Relaxed crystal structures

Sr2YTaO6 (P21/c), relaxed in r2SCAN:
{"group": "P2_1/n", "cell": {"a": 5.808, "b": 5.883, "c": 8.246, "beta": 89.8}, "sites": [["Ta", "2a", 0, 0, 0], ["Y", "2d", 0, 0, 0.5], ["Sr", "4e", 0.5084, 0.9637, 0.2496], ["O", "4e", 0.0808, 0.0238, 0.2345], ["O", "4e", 0.7267, 0.1973, 0.041], ["O", "4e", 0.1946, 0.274, 0.9553]]}

SrCaGaTaO6 (Pc), relaxed in r2SCAN:
{"group": "Pn", "cell": {"a": 5.507, "b": 5.542, "c": 7.791, "beta": 90.06}, "sites": [["Ta", "2a", 0, 0.2476, 0], ["Ga", "2a", -0.0003, 0.2474, 0.5009], ["Sr", "2a", 0.5031, 0.2323, 0.2502], ["Ca", "2a", 0.4915, 0.2878, 0.752], ["O", "2a", 0.0529, 0.2661, 0.25], ["O", "2a", 0.9248, 0.2402, 0.7502], ["O", "2a", 0.7266, 0.4757, 0.0287], ["O", "2a", 0.2867, 0.0363, 0.9626], ["O", "2a", 0.2269, 0.5226, 0.9699], ["O", "2a", 0.7881, 0.9636, 0.0383]]}

Sr2TaO4Cl (Pbcm), relaxed in r2SCAN:
{"group": "Pbcm", "cell": {"a": 6.776, "b": 7.577, "c": 11.811}, "sites": [["Sr", "4c", 0.6169, 0.25, 0], ["Sr", "4d", 0.1452, 0.4801, 0.25], ["Ta", "4c", 0.1222, 0.25, 0], ["Cl", "4d", 0.4737, 0.1911, 0.25], ["O", "8e", 0.959, 0.2324, 0.125], ["O", "8e", 0.2876, 0.4377, 0.0305]]}

SrCaAlTaO6 (Pc), relaxed in r2SCAN:
{"group": "Pn", "cell": {"a": 5.455, "b": 5.461, "c": 7.697, "beta": 90.06}, "sites": [["Ta", "2a", 0, 0.2477, 0], ["Al", "2a", -0.0002, 0.249, 0.5003], ["Sr", "2a", 0.5014, 0.2411, 0.2499], ["Ca", "2a", 0.4937, 0.2737, 0.7512], ["O", "2a", 0.0427, 0.259, 0.2544], ["O", "2a", 0.9386, 0.2453, 0.7454], ["O", "2a", 0.7313, 0.4892, 0.0235], ["O", "2a", 0.2803, 0.0207, 0.9696], ["O", "2a", 0.2405, 0.5183, 0.9757], ["O", "2a", 0.7713, 0.97, 0.0304]]}

SrCaInTaO6 (Pc), relaxed in r2SCAN:
{"group": "Pn", "cell": {"a": 5.627, "b": 5.754, "c": 8.014, "beta": 89.99}, "sites": [["Ta", "2a", 0, 0.2494, 0], ["In", "2a", 0, 0.2455, 0.5019], ["Sr", "2a", 0.5079, 0.2153, 0.2507], ["Ca", "2a", 0.4861, 0.3025, 0.7541], ["O", "2a", 0.0759, 0.2832, 0.2395], ["O", "2a", 0.8985, 0.2255, 0.7614], ["O", "2a", 0.7244, 0.4555, 0.0401], ["O", "2a", 0.2886, 0.0586, 0.9519], ["O", "2a", 0.206, 0.522, 0.9526], ["O", "2a", 0.8148, 0.9621, 0.0522]]}

SrCaScTaO6 (Pc), relaxed in r2SCAN:
{"group": "Pn", "cell": {"a": 5.598, "b": 5.687, "c": 7.952, "beta": 89.95}, "sites": [["Ta", "2a", 0, 0.2479, 0], ["Sc", "2a", -0.0005, 0.247, 0.5015], ["Sr", "2a", 0.5058, 0.2227, 0.2507], ["Ca", "2a", 0.4881, 0.2981, 0.7522], ["O", "2a", 0.0674, 0.2765, 0.2436], ["O", "2a", 0.9075, 0.2317, 0.7579], ["O", "2a", 0.7266, 0.4637, 0.0371], ["O", "2a", 0.288, 0.0514, 0.9549], ["O", "2a", 0.2139, 0.5232, 0.9602], ["O", "2a", 0.8054, 0.9624, 0.0474]]}
